Relaxed structures from a DFT study of an adatom of Ni on free-standing monolayer 1T-PtSe2

They can include metastable forms and reference structures, such as a clean host or a free molecule. Learned potentials proposed many of the starting structures, and made any amorphous part.

A slab (NiPt25Se50, charge +2, net moment 2 μB), relaxed in r2SCAN+rVV10:
76
Lattice="18.4222 0 0 -9.2111 15.9541 0 0 0 19" pbc="T T F"
Se 5.501 1.037 7.633
Se 9.212 1.039 7.602
Se 12.922 1.038 7.635
Se 1.874 1.083 7.585
Se 16.548 1.084 7.589
Se 3.648 4.246 7.633
Se 7.359 4.249 7.562
Se 11.065 4.249 7.563
Se 14.775 4.246 7.637
Se 5.505 7.459 7.6
Se 9.212 7.457 7.561
Se 12.919 7.459 7.602
Se 7.359 10.673 7.632
Se 11.064 10.674 7.634
Se 9.212 13.79 7.585
Se -0.001 4.233 7.668
Se -1.826 7.446 7.653
Se 1.825 7.446 7.651
Se 0 10.637 7.666
Se -3.675 10.652 7.652
Se 3.676 10.652 7.651
Se -5.546 13.838 7.666
Se -1.85 13.813 7.652
Se 1.851 13.814 7.653
Se 5.546 13.84 7.666
Pt 0.001 0 8.805
Pt 7.367 0.002 8.95
Pt 5.536 3.197 8.915
Pt 9.212 3.191 8.891
Pt 12.887 3.197 8.918
Pt 3.684 6.38 8.948
Pt 7.369 6.383 8.89
Pt 11.054 6.383 8.891
Pt -5.528 9.575 8.949
Pt 5.529 9.575 8.948
Pt 9.212 9.563 8.914
Pt 3.685 0.031 8.983
Pt 11.056 0.002 8.951
Pt 14.738 0.032 8.984
Pt 1.87 3.177 8.983
Pt 16.554 3.176 8.987
Pt -3.684 6.381 8.952
Pt 0 6.372 8.988
Pt -1.842 9.573 8.982
Pt 1.843 9.573 8.981
Pt 7.396 12.748 8.981
Pt 11.027 12.748 8.984
Pt -3.693 12.77 8.987
Pt 0 12.765 8.982
Pt 3.694 12.769 8.987
Se 7.38 2.152 10.241
Se 11.042 2.152 10.243
Se 5.553 5.317 10.24
Se 9.211 5.319 10.206
Se 12.869 5.317 10.242
Se 7.384 8.489 10.239
Se 11.038 8.489 10.24
Se 0.002 2.094 10.347
Se 14.699 2.15 10.303
Se 3.722 2.15 10.298
Se -1.857 5.31 10.307
Se 1.859 5.309 10.304
Se -3.704 8.5 10.28
Se 0.001 8.502 10.306
Se 3.704 8.499 10.277
Se -5.542 11.693 10.306
Se -1.849 11.705 10.307
Se 1.85 11.705 10.306
Se 5.544 11.692 10.304
Se 9.211 11.656 10.298
Se -7.396 14.909 10.348
Se -3.685 14.91 10.305
Se 0 14.913 10.279
Se 3.686 14.909 10.306
Se 7.398 14.907 10.346
Ni -0.001 0.001 11.439

A slab (NiPt25Se50, charge +2, net moment 2 μB), relaxed in r2SCAN+rVV10:
76
Lattice="18.4222 0 0 -9.2111 15.9541 0 0 0 19" pbc="T T F"
Se 5.519 1.042 8.02
Se 9.223 1.048 8.027
Se 3.643 4.227 8.014
Se 7.369 4.245 7.974
Se 11.093 4.233 8.029
Se 1.822 7.444 8.023
Se 12.916 7.444 8.027
Se 5.518 7.452 7.972
Se 9.221 7.451 7.974
Se 3.677 10.656 8.023
Se 7.373 10.688 8.014
Se 11.07 10.654 8.02
Se 1.818 1.011 8.127
Se 12.933 1.037 8.146
Se -0.053 4.247 8.133
Se 14.78 4.238 8.146
Se -1.84 7.454 8.071
Se -3.669 10.639 8.057
Se -0.005 10.64 8.058
Se -5.509 13.817 8.062
Se -1.836 13.814 8.056
Se 1.837 13.822 8.071
Se 5.507 13.879 8.133
Se 9.247 13.873 8.123
Se 16.589 1.058 8.326
Pt 5.528 3.191 9.315
Pt 9.206 3.195 9.323
Pt 3.689 6.378 9.315
Pt 7.368 6.383 9.291
Pt 11.048 6.386 9.323
Pt 5.533 9.573 9.315
Pt 9.212 9.573 9.314
Pt 7.371 0 9.358
Pt 1.855 3.176 9.388
Pt 12.878 3.202 9.419
Pt -3.689 6.408 9.404
Pt 0.008 6.405 9.401
Pt -5.524 9.572 9.358
Pt -1.838 9.579 9.393
Pt 1.848 9.571 9.358
Pt -7.342 12.747 9.393
Pt 3.669 12.747 9.401
Pt -3.671 12.757 9.39
Pt -0.003 12.758 9.393
Pt 7.389 12.762 9.386
Pt -5.499 15.941 9.393
Pt 1.818 15.947 9.404
Pt -9.122 15.9 9.524
Pt -1.832 3.292 9.571
Pt 5.445 15.896 9.572
Se 7.364 2.151 10.647
Se 5.54 5.323 10.629
Se 9.194 5.329 10.635
Se 3.713 8.494 10.643
Se 7.373 8.496 10.629
Se 11.031 8.503 10.647
Se 3.72 2.137 10.694
Se 11.008 2.144 10.707
Se 1.879 5.324 10.689
Se 12.859 5.35 10.707
Se -3.698 8.528 10.71
Se 0.021 8.524 10.709
Se -5.517 11.679 10.706
Se -1.838 11.699 10.724
Se 1.841 11.676 10.709
Se 5.542 11.668 10.689
Se 9.221 11.666 10.692
Se -3.661 14.894 10.706
Se -0.023 14.895 10.709
Ni 16.612 1.049 10.821
Se -1.844 5.43 10.786
Se -7.288 14.844 10.782
Se 3.587 14.838 10.787
Se 14.597 2.211 10.997
Se 0.108 2.303 11.027
Se 7.274 14.714 11.028

A slab (NiPt25Se50, charge +2), relaxed in r2SCAN+rVV10:
76
Lattice="18.4222 0 0 -9.2111 15.9541 0 0 0 19" pbc="T T F"
Se 9.195 7.417 7.925
Se 11.079 10.608 7.91
Se 9.283 13.762 7.89
Se 5.502 1.044 8.011
Se 9.224 1.045 8.016
Se 3.604 4.205 8.041
Se 7.337 4.225 7.981
Se 11.077 4.214 8.002
Se -1.827 7.447 8.012
Se 1.827 7.441 8.011
Se 5.497 7.442 7.97
Se 12.903 7.427 7.95
Se -3.659 10.632 7.98
Se 0.014 10.647 8.011
Se 3.69 10.675 7.993
Se 7.363 10.672 7.95
Se -5.497 13.823 7.969
Se -1.823 13.823 8.01
Se 1.859 13.84 8.041
Se 1.772 1.026 8.084
Se 12.952 1.041 8.112
Se 16.564 1.074 8.127
Se -0.045 4.239 8.103
Se 14.764 4.219 8.056
Se 5.538 13.923 8.06
Pt 9.212 9.559 9.231
Pt 5.498 3.173 9.332
Pt 9.196 3.188 9.313
Pt -3.692 6.398 9.325
Pt 3.674 6.371 9.323
Pt 7.352 6.373 9.277
Pt 11.041 6.375 9.272
Pt -5.52 9.56 9.275
Pt -1.831 9.579 9.329
Pt 1.859 9.583 9.324
Pt 5.542 9.586 9.285
Pt -7.34 12.723 9.255
Pt -3.671 12.754 9.314
Pt 0.012 12.766 9.348
Pt 7.437 12.779 9.259
Pt 9.189 15.787 9.295
Pt -5.543 15.927 9.336
Pt -1.848 15.949 9.333
Pt 11.051 0.003 9.379
Pt 1.795 3.137 9.428
Pt 12.882 3.203 9.379
Pt -0.001 6.399 9.372
Pt 3.706 12.784 9.356
Pt 14.741 0.01 9.526
Pt -1.857 3.269 9.506
Se 7.354 2.136 10.641
Se 5.527 5.316 10.637
Se 9.192 5.33 10.611
Se 12.867 5.355 10.648
Se -3.698 8.522 10.632
Se 3.72 8.512 10.624
Se 7.385 8.505 10.591
Se 11.032 8.505 10.569
Se -5.527 11.675 10.611
Se 5.595 11.718 10.626
Se 9.241 11.669 10.58
Se -3.693 14.879 10.646
Ni 16.787 1.075 10.749
Se 3.681 2.087 10.695
Se 11.023 2.15 10.686
Se 1.85 5.325 10.698
Se -1.876 5.434 10.731
Se 0.02 8.534 10.664
Se -1.839 11.7 10.657
Se 1.87 11.699 10.661
Se -7.382 14.815 10.654
Se -0.013 14.897 10.674
Se 3.642 14.871 10.753
Se 14.672 2.19 10.916
Se 7.335 14.797 10.939
Se -0.006 2.543 11.11

A slab (NiPt25Se50, charge +2, net moment 2 μB), relaxed in r2SCAN+rVV10:
76
Lattice="18.4222 0 0 -9.2111 15.9541 0 0 0 19" pbc="T T F"
Se 5.518 1.051 7.521
Se 9.222 1.051 7.521
Se 16.582 1.064 7.549
Se 3.641 4.229 7.548
Se 7.37 4.247 7.487
Se 11.099 4.229 7.548
Se -1.841 7.441 7.546
Se 1.827 7.444 7.521
Se 5.521 7.449 7.487
Se 9.219 7.449 7.487
Se 12.913 7.444 7.521
Se -3.68 10.638 7.539
Se -0.002 10.638 7.539
Se 3.679 10.652 7.521
Se 7.37 10.688 7.548
Se 11.061 10.652 7.521
Se -5.529 13.829 7.546
Se -1.841 13.823 7.539
Se 1.847 13.829 7.546
Se 1.831 1.061 7.564
Se 12.91 1.062 7.564
Se -0.007 4.245 7.564
Se 14.748 4.244 7.564
Se 5.532 13.839 7.564
Se 9.208 13.84 7.564
Pt 5.526 3.194 8.827
Pt 9.214 3.194 8.827
Pt 3.688 6.379 8.827
Pt 7.37 6.382 8.808
Pt 11.053 6.379 8.827
Pt 5.531 9.573 8.827
Pt 9.209 9.573 8.827
Pt 3.689 0 8.871
Pt 7.37 0.001 8.851
Pt 11.051 0 8.871
Pt -1.84 3.197 8.895
Pt 1.862 3.201 8.895
Pt 12.879 3.202 8.897
Pt -3.685 6.385 8.871
Pt 0.003 6.385 8.871
Pt -5.526 9.573 8.851
Pt -1.841 9.574 8.865
Pt 1.844 9.573 8.851
Pt 7.37 12.743 8.896
Pt -7.366 12.761 8.871
Pt -3.682 12.763 8.865
Pt 0 12.763 8.865
Pt 3.684 12.761 8.871
Pt -9.204 15.952 8.895
Pt 5.524 15.951 8.894
Se 7.37 2.149 10.146
Se 3.704 8.498 10.146
Se 11.036 8.498 10.146
Se 3.708 2.132 10.199
Se 11.032 2.132 10.199
Se -1.841 5.33 10.213
Se 1.859 5.335 10.199
Se 5.541 5.326 10.151
Se 9.199 5.326 10.151
Se 12.882 5.335 10.199
Se -3.691 8.512 10.186
Se 0.009 8.512 10.186
Se 7.37 8.494 10.151
Se -5.527 11.692 10.186
Se -1.841 11.7 10.19
Se 1.846 11.692 10.186
Se 5.521 11.679 10.199
Se 9.219 11.679 10.199
Se -7.357 14.885 10.214
Se -3.677 14.897 10.186
Se -0.005 14.897 10.186
Se 3.676 14.885 10.213
Se -0.073 2.085 10.3
Se 14.814 2.085 10.297
Se 7.371 14.976 10.298
Ni 16.58 1.064 11.513

A slab (NiPt25Se50), relaxed in r2SCAN+rVV10:
76
Lattice="18.4222 0 0 -9.2111 15.9541 0 0 0 19" pbc="T T F"
Se 5.524 1.062 8.039
Se 9.218 1.062 8.039
Se 3.687 4.255 8.036
Se 7.371 4.253 8.019
Se 11.053 4.256 8.036
Se 1.84 7.442 8.04
Se 5.527 7.446 8.02
Se 9.214 7.446 8.019
Se 12.901 7.442 8.039
Se -3.68 10.637 8.046
Se 0 10.637 8.047
Se 3.687 10.641 8.04
Se 7.371 10.635 8.036
Se 11.055 10.641 8.039
Se -1.84 13.824 8.046
Se 1.824 1.054 8.113
Se 12.919 1.054 8.113
Se -0.017 4.242 8.114
Se 14.759 4.242 8.113
Se -1.84 7.442 8.066
Se -5.527 13.828 8.065
Se 1.847 13.828 8.066
Se 9.212 13.849 8.112
Se 5.531 13.85 8.113
Se 16.583 1.063 8.257
Pt 7.371 6.382 9.342
Pt 7.371 0 9.364
Pt 1.857 3.198 9.402
Pt 5.534 3.194 9.353
Pt 9.207 3.195 9.353
Pt 12.885 3.198 9.402
Pt -3.685 6.393 9.396
Pt 0.004 6.393 9.397
Pt 3.692 6.385 9.353
Pt 11.049 6.385 9.353
Pt -5.525 9.572 9.364
Pt -1.84 9.576 9.377
Pt 1.845 9.572 9.364
Pt 5.529 9.566 9.353
Pt 9.213 9.566 9.353
Pt 7.371 12.749 9.402
Pt -7.358 12.756 9.395
Pt -3.679 12.761 9.376
Pt -0.001 12.762 9.377
Pt 3.678 12.756 9.397
Pt -5.514 15.95 9.395
Pt 1.834 15.951 9.396
Pt -1.841 3.247 9.504
Pt -9.159 15.925 9.504
Pt 5.48 15.927 9.504
Se 3.712 2.135 10.705
Se 7.371 2.132 10.681
Se 11.03 2.136 10.705
Se 1.864 5.335 10.706
Se 5.536 5.322 10.675
Se 9.205 5.322 10.675
Se 12.878 5.336 10.705
Se -3.689 8.525 10.702
Se 0.009 8.525 10.702
Se 3.691 8.506 10.681
Se 7.371 8.5 10.675
Se 11.051 8.506 10.681
Se -5.514 11.686 10.701
Se -1.84 11.7 10.701
Se 1.834 11.686 10.702
Se 5.524 11.674 10.705
Se 9.219 11.674 10.705
Se -3.665 14.888 10.701
Se -0.015 14.889 10.701
Se -1.84 5.394 10.767
Se -7.3 14.852 10.766
Se 3.621 14.853 10.767
Se 0.102 2.184 10.932
Se 14.643 2.184 10.928
Se 7.373 14.776 10.93
Ni 16.584 1.063 10.981

A slab (NiPt25Se50), relaxed in r2SCAN+rVV10:
76
Lattice="18.4222 0 0 -9.2111 15.9541 0 0 0 19" pbc="T T F"
Se 1.927 1.111 7.63
Se 16.501 1.111 7.629
Se 9.214 13.733 7.629
Se 5.548 1.067 7.745
Se 12.88 1.067 7.745
Se 0.003 4.247 7.746
Se 3.699 4.269 7.745
Se 7.376 4.257 7.744
Se 11.052 4.257 7.745
Se 14.729 4.269 7.745
Se 9.214 7.441 7.744
Se 7.365 10.619 7.744
Se 11.063 10.619 7.744
Se -5.53 13.831 7.745
Se 5.536 13.831 7.745
Se 9.214 1.059 7.758
Se -1.839 7.444 7.761
Se 1.844 7.444 7.76
Se 5.525 7.448 7.757
Se 12.903 7.448 7.758
Se -3.682 10.638 7.761
Se 0.003 10.636 7.761
Se 3.688 10.638 7.76
Se -1.841 13.827 7.76
Se 1.846 13.827 7.76
Pt 0.003 0 8.782
Pt 3.687 0.018 9.053
Pt 7.372 0.001 9.082
Pt 11.056 0.001 9.082
Pt 14.741 0.018 9.053
Pt 1.86 3.182 9.053
Pt 5.537 3.195 9.065
Pt 9.214 3.192 9.073
Pt 12.891 3.195 9.066
Pt 16.568 3.182 9.053
Pt -3.683 6.382 9.082
Pt 0.003 6.373 9.08
Pt 3.688 6.382 9.081
Pt 7.372 6.382 9.072
Pt 11.056 6.382 9.073
Pt -5.525 9.572 9.081
Pt -1.84 9.573 9.084
Pt 1.845 9.573 9.084
Pt 5.53 9.572 9.081
Pt 9.214 9.565 9.065
Pt -3.689 12.768 9.079
Pt 0.003 12.764 9.084
Pt 3.695 12.768 9.079
Pt 7.387 12.755 9.052
Pt 11.041 12.755 9.052
Se 0.003 2.037 10.34
Se -7.443 14.935 10.34
Se 7.45 14.936 10.34
Se 3.69 2.129 10.381
Se 7.371 2.132 10.4
Se 11.056 2.132 10.4
Se 14.738 2.129 10.382
Se -1.837 5.301 10.401
Se 1.843 5.302 10.401
Se 5.533 5.316 10.4
Se 9.214 5.318 10.396
Se 12.894 5.316 10.4
Se -3.681 8.51 10.411
Se 0.003 8.504 10.406
Se 3.687 8.51 10.41
Se 7.376 8.507 10.399
Se 11.052 8.507 10.4
Se -5.537 11.71 10.401
Se -1.844 11.703 10.406
Se 1.85 11.703 10.405
Se 5.543 11.71 10.401
Se 9.214 11.697 10.381
Se -3.697 14.897 10.401
Se 0.003 14.89 10.411
Se 3.703 14.897 10.401
Ni 0.002 0 11.371

A slab (NiPt25Se50), relaxed in r2SCAN+rVV10:
76
Lattice="18.4222 0 0 -9.2111 15.9541 0 0 0 19" pbc="T T F"
Se 1.905 1.06 7.931
Se 5.549 1.064 7.921
Se 9.211 1.078 7.941
Se 3.722 4.271 7.89
Se 7.408 4.28 7.927
Se 1.825 7.435 7.949
Se 5.553 7.468 7.935
Se 12.906 1.07 8.024
Se -0.053 4.219 8.026
Se 11.092 4.257 8.008
Se -1.858 7.428 8.012
Se 12.91 7.44 8.019
Se 9.237 7.475 7.99
Se -3.693 10.629 8
Se -0.015 10.624 7.978
Se 3.682 10.64 7.983
Se 7.384 10.693 8.034
Se 11.047 10.661 8.029
Se -5.543 13.816 8.002
Se -1.85 13.817 7.966
Se 1.837 13.815 7.991
Se 14.768 4.22 8.093
Se 5.515 13.827 8.092
Se 9.167 13.879 8.137
Se 16.564 1.029 8.18
Pt 1.876 3.202 9.248
Pt 5.552 3.205 9.228
Pt 3.699 6.383 9.242
Pt 3.714 0.009 9.285
Pt 7.372 0.003 9.27
Pt 9.217 3.2 9.282
Pt 0 6.371 9.313
Pt 7.382 6.395 9.276
Pt 11.058 6.387 9.326
Pt -5.528 9.576 9.336
Pt -1.848 9.565 9.32
Pt 1.834 9.557 9.289
Pt 5.525 9.572 9.299
Pt 9.213 9.59 9.344
Pt -3.686 12.762 9.312
Pt -0.015 12.752 9.302
Pt 1.814 15.947 9.306
Pt 0.119 0.065 9.382
Pt 12.889 3.187 9.373
Pt -3.681 6.376 9.365
Pt 3.653 12.742 9.35
Pt -7.37 12.781 9.373
Pt 7.348 12.773 9.438
Pt 5.422 15.915 9.432
Pt -1.838 3.185 9.459
Se 7.367 2.138 10.58
Se 11.019 2.116 10.643
Se 3.726 2.158 10.567
Se 1.879 5.313 10.583
Se 5.535 5.32 10.567
Se 9.201 5.32 10.624
Se 0.007 8.499 10.627
Se 3.682 8.485 10.596
Se 7.359 8.503 10.632
Se -1.847 11.697 10.634
Se 1.805 11.666 10.638
Se -3.664 14.902 10.617
Se -0.027 14.886 10.616
Se 12.883 5.323 10.687
Se -1.821 5.355 10.711
Se -3.685 8.515 10.662
Se 11.051 8.508 10.658
Se 5.478 11.646 10.686
Se -5.512 11.701 10.659
Se 9.221 11.7 10.711
Se -7.289 14.914 10.692
Se 3.563 14.856 10.697
Se 0.156 2.149 10.788
Ni 16.692 0.827 10.873
Se 14.706 2.099 10.855
Se 6.971 14.656 11.11

A slab (NiPt25Se50, net moment 2 μB), relaxed in r2SCAN+rVV10:
76
Lattice="18.4222 0 0 -9.2111 15.9541 0 0 0 19" pbc="T T F"
Se 9.249 13.623 7.809
Se 9.206 7.394 7.937
Se 7.362 10.612 7.917
Se 11.079 10.583 7.909
Se 5.5 1.063 8.037
Se 9.221 1.057 8.025
Se 7.348 4.218 8.007
Se 11.071 4.218 8.021
Se 1.832 7.448 8.018
Se 5.524 7.421 7.951
Se 12.89 7.428 7.955
Se -1.828 7.454 8.023
Se -3.673 10.639 7.974
Se 0.007 10.656 7.995
Se 3.688 10.658 7.971
Se -5.52 13.847 7.981
Se -1.834 13.841 8.001
Se 1.855 13.85 8.019
Se 5.538 13.896 8.03
Se 1.761 1.098 8.147
Se 12.943 1.062 8.095
Se 3.622 4.205 8.064
Se 14.757 4.236 8.058
Se -0.01 4.274 8.144
Se 16.604 1.112 8.155
Pt 9.214 9.54 9.229
Pt 7.403 12.729 9.242
Pt 11.069 12.713 9.247
Pt 7.362 0.001 9.341
Pt 9.206 3.184 9.338
Pt -3.691 6.41 9.332
Pt 3.683 6.387 9.325
Pt 7.362 6.364 9.292
Pt 11.048 6.37 9.293
Pt -5.521 9.56 9.279
Pt -1.837 9.596 9.322
Pt 1.854 9.595 9.314
Pt 5.533 9.563 9.267
Pt -3.684 12.768 9.305
Pt 0.007 12.777 9.328
Pt 3.703 12.777 9.325
Pt 9.202 15.77 9.262
Pt 11.06 0.004 9.369
Pt 5.504 3.179 9.364
Pt 12.898 3.198 9.389
Pt 0.005 6.429 9.395
Pt -5.554 15.947 9.359
Pt 14.749 0.007 9.457
Pt 1.813 3.211 9.496
Pt -1.853 3.306 9.503
Se 9.203 5.325 10.637
Se -3.689 8.539 10.641
Se 3.707 8.528 10.623
Se 7.377 8.503 10.583
Se 11.042 8.506 10.582
Se -5.523 11.682 10.612
Se -1.844 11.717 10.641
Se 1.861 11.712 10.641
Se 5.559 11.683 10.606
Se 9.227 11.65 10.554
Se -7.397 14.802 10.618
Se 3.687 2.101 10.729
Se 7.365 2.129 10.668
Se 11.041 2.136 10.693
Se 5.526 5.331 10.65
Se 1.871 5.404 10.733
Se 12.885 5.353 10.661
Se -1.875 5.458 10.744
Se 0.013 8.576 10.67
Se -3.692 14.877 10.65
Se -0.006 14.894 10.666
Se 3.667 14.867 10.711
Ni 16.936 1.08 10.821
Se 7.358 14.751 10.802
Se 14.727 2.164 10.862
Se -0.008 2.732 11.191

A slab (NiPt25Se50, net moment 2 μB), relaxed in r2SCAN+rVV10:
76
Lattice="18.4222 0 0 -9.2111 15.9541 0 0 0 19" pbc="T T F"
Se 9.214 13.53 7.689
Se 9.203 7.393 7.923
Se 12.899 7.419 7.938
Se 7.346 10.609 7.922
Se 11.072 10.59 7.896
Se -5.536 13.847 7.937
Se 5.498 1.066 8.008
Se 9.213 1.053 7.984
Se 12.929 1.064 8.008
Se 1.823 1.156 8.013
Se 16.613 1.16 8.022
Se 7.345 4.225 7.982
Se 11.066 4.223 7.972
Se 14.784 4.229 8.032
Se -1.821 7.445 8.018
Se 1.829 7.445 8.031
Se 5.515 7.426 7.963
Se -3.676 10.635 7.952
Se 0.007 10.646 7.985
Se 3.686 10.642 7.973
Se -1.841 13.837 7.97
Se 1.856 13.837 7.978
Se 5.553 13.858 7.963
Se 3.627 4.227 8.054
Se 0 4.271 8.126
Pt 9.221 15.78 8.969
Pt 9.211 9.536 9.216
Pt 7.404 12.723 9.227
Pt 11.037 12.702 9.202
Pt 3.655 0.019 9.304
Pt 7.359 0 9.306
Pt 11.068 0.003 9.31
Pt 14.777 0.032 9.319
Pt 5.509 3.183 9.339
Pt 9.209 3.179 9.301
Pt 12.906 3.188 9.327
Pt -3.685 6.394 9.314
Pt 3.681 6.39 9.336
Pt 7.363 6.363 9.284
Pt 11.053 6.362 9.269
Pt -1.842 9.591 9.308
Pt 1.848 9.593 9.319
Pt 5.53 9.566 9.281
Pt 12.897 9.557 9.255
Pt -3.697 12.771 9.272
Pt 0.005 12.777 9.298
Pt 3.709 12.778 9.29
Pt 0 6.414 9.396
Pt -1.836 3.234 9.453
Pt 1.819 3.216 9.465
Se 9.224 11.649 10.538
Se 7.371 2.124 10.638
Se 11.051 2.13 10.635
Se 5.533 5.323 10.644
Se 9.212 5.313 10.609
Se 12.886 5.329 10.626
Se -3.697 8.529 10.619
Se 3.698 8.53 10.639
Se 7.385 8.5 10.581
Se 11.045 8.498 10.565
Se -5.54 11.69 10.581
Se -1.855 11.725 10.612
Se 1.86 11.729 10.622
Se 5.554 11.705 10.605
Se -7.429 14.839 10.555
Se -3.706 14.882 10.615
Se 0.002 14.9 10.623
Se 3.712 14.895 10.626
Se 7.452 14.89 10.58
Se 3.686 2.101 10.694
Se 14.728 2.121 10.692
Se -1.882 5.403 10.722
Se 1.869 5.39 10.733
Se 0 8.571 10.669
Se -0.035 2.68 11.155
Ni 0.06 0.427 11.311

A slab (NiPt25Se50, charge +1, net moment 1 μB), relaxed in r2SCAN+rVV10:
76
Lattice="18.4222 0 0 -9.2111 15.9541 0 0 0 19" pbc="T T F"
Se 9.212 1.049 7.64
Se 1.881 1.085 7.59
Se 16.538 1.098 7.591
Se 7.363 4.249 7.619
Se 11.056 4.25 7.618
Se 14.749 4.259 7.65
Se 9.21 7.447 7.618
Se 5.516 7.451 7.641
Se 12.907 7.45 7.639
Se 11.064 10.641 7.65
Se 9.221 13.771 7.591
Se 5.515 1.047 7.653
Se 12.912 1.05 7.658
Se -0.001 4.247 7.667
Se 3.666 4.251 7.653
Se -1.832 7.447 7.666
Se 1.836 7.447 7.665
Se -3.676 10.642 7.666
Se 0.005 10.637 7.673
Se 3.685 10.646 7.667
Se 7.366 10.655 7.658
Se -5.532 13.827 7.667
Se -1.842 13.819 7.665
Se 1.853 13.82 7.667
Se 5.545 13.836 7.675
Pt 0.004 0.001 8.797
Pt 9.21 3.19 8.947
Pt 7.369 6.379 8.947
Pt 11.053 6.38 8.945
Pt 3.685 0.018 8.978
Pt 7.368 -0.001 8.975
Pt 11.057 0.002 8.976
Pt 14.74 0.028 8.991
Pt 1.86 3.181 8.979
Pt 5.532 3.192 8.956
Pt 12.888 3.197 8.955
Pt 16.559 3.194 8.985
Pt -3.685 6.384 8.975
Pt 0.002 6.378 8.993
Pt 3.685 6.38 8.976
Pt -5.524 9.569 8.975
Pt -1.838 9.573 8.993
Pt 1.847 9.574 8.992
Pt 5.531 9.573 8.977
Pt 9.214 9.561 8.956
Pt 7.395 12.749 8.991
Pt 11.046 12.741 8.985
Pt -3.686 12.764 8.993
Pt 0.005 12.764 8.992
Pt 3.696 12.769 8.997
Se -0.016 2.08 10.303
Se 3.699 2.134 10.304
Se 7.373 2.139 10.283
Se 11.048 2.141 10.284
Se 14.719 2.147 10.308
Se -1.849 5.317 10.315
Se 1.849 5.306 10.312
Se 5.54 5.313 10.283
Se 9.211 5.316 10.266
Se 12.882 5.318 10.281
Se -3.69 8.504 10.305
Se 0.005 8.506 10.317
Se 3.697 8.502 10.302
Se 7.379 8.495 10.284
Se 11.048 8.495 10.281
Se -5.53 11.692 10.315
Se -1.841 11.703 10.317
Se 1.851 11.704 10.317
Se 5.542 11.696 10.318
Se 9.22 11.671 10.308
Se -7.416 14.898 10.302
Se -3.69 14.9 10.312
Se 0.002 14.903 10.302
Se 3.69 14.904 10.318
Se 7.394 14.904 10.324
Ni 9.206 15.95 11.41

A slab (NiPt25Se50, charge +1, net moment 1 μB), relaxed in r2SCAN+rVV10:
76
Lattice="18.4222 0 0 -9.2111 15.9541 0 0 0 19" pbc="T T F"
Se 7.35 4.222 7.936
Se 5.519 7.429 7.892
Se 9.208 7.413 7.883
Se 12.895 7.437 7.91
Se -3.672 10.643 7.941
Se 11.074 10.621 7.886
Se 3.685 10.665 7.922
Se 7.374 10.653 7.887
Se 9.259 13.773 7.894
Se 5.496 1.049 7.984
Se 9.22 1.05 7.972
Se 3.623 4.202 7.989
Se 11.081 4.22 7.965
Se 14.757 4.228 8.008
Se 1.828 7.445 7.95
Se -1.832 7.452 7.967
Se 0.004 10.652 7.955
Se -5.519 13.84 7.96
Se -1.836 13.831 7.968
Se 1.853 13.844 7.982
Se 5.534 13.901 8
Se 1.76 1.052 8.096
Se 12.942 1.053 8.054
Se 16.59 1.088 8.117
Se -0.025 4.25 8.075
Pt 7.362 6.369 9.228
Pt 11.047 6.375 9.239
Pt -5.523 9.567 9.241
Pt 5.537 9.571 9.212
Pt 9.214 9.552 9.193
Pt 7.405 12.739 9.218
Pt 11.068 12.731 9.246
Pt 7.363 -0.001 9.294
Pt 11.054 0.002 9.325
Pt 5.509 3.179 9.293
Pt 9.205 3.187 9.274
Pt 12.887 3.2 9.337
Pt -3.692 6.404 9.28
Pt 0.004 6.414 9.325
Pt 3.684 6.382 9.254
Pt -1.837 9.588 9.279
Pt 1.854 9.586 9.262
Pt -3.68 12.764 9.28
Pt 0.006 12.771 9.292
Pt 3.698 12.774 9.288
Pt 9.197 15.804 9.316
Pt -5.546 15.943 9.327
Pt 14.738 0.004 9.432
Pt 1.819 3.189 9.409
Pt -1.858 3.283 9.449
Se 7.376 8.5 10.532
Se 11.035 8.504 10.538
Se 9.221 11.653 10.547
Se 7.365 2.137 10.605
Se 11.031 2.141 10.642
Se 5.53 5.329 10.58
Se 9.198 5.328 10.574
Se 1.877 5.376 10.646
Se 12.877 5.353 10.609
Se -3.696 8.528 10.589
Se 3.716 8.517 10.555
Se 0.017 8.551 10.612
Se -5.527 11.678 10.584
Se -1.84 11.706 10.608
Se 1.862 11.7 10.6
Se 5.565 11.682 10.561
Se -3.684 14.883 10.618
Se -0.009 14.895 10.625
Se 3.695 2.113 10.67
Se -1.875 5.438 10.677
Se -7.368 14.818 10.65
Se 3.656 14.866 10.68
Ni 16.879 1.093 10.826
Se 14.706 2.176 10.835
Se 7.343 14.764 10.819
Se 0.018 2.651 11.117
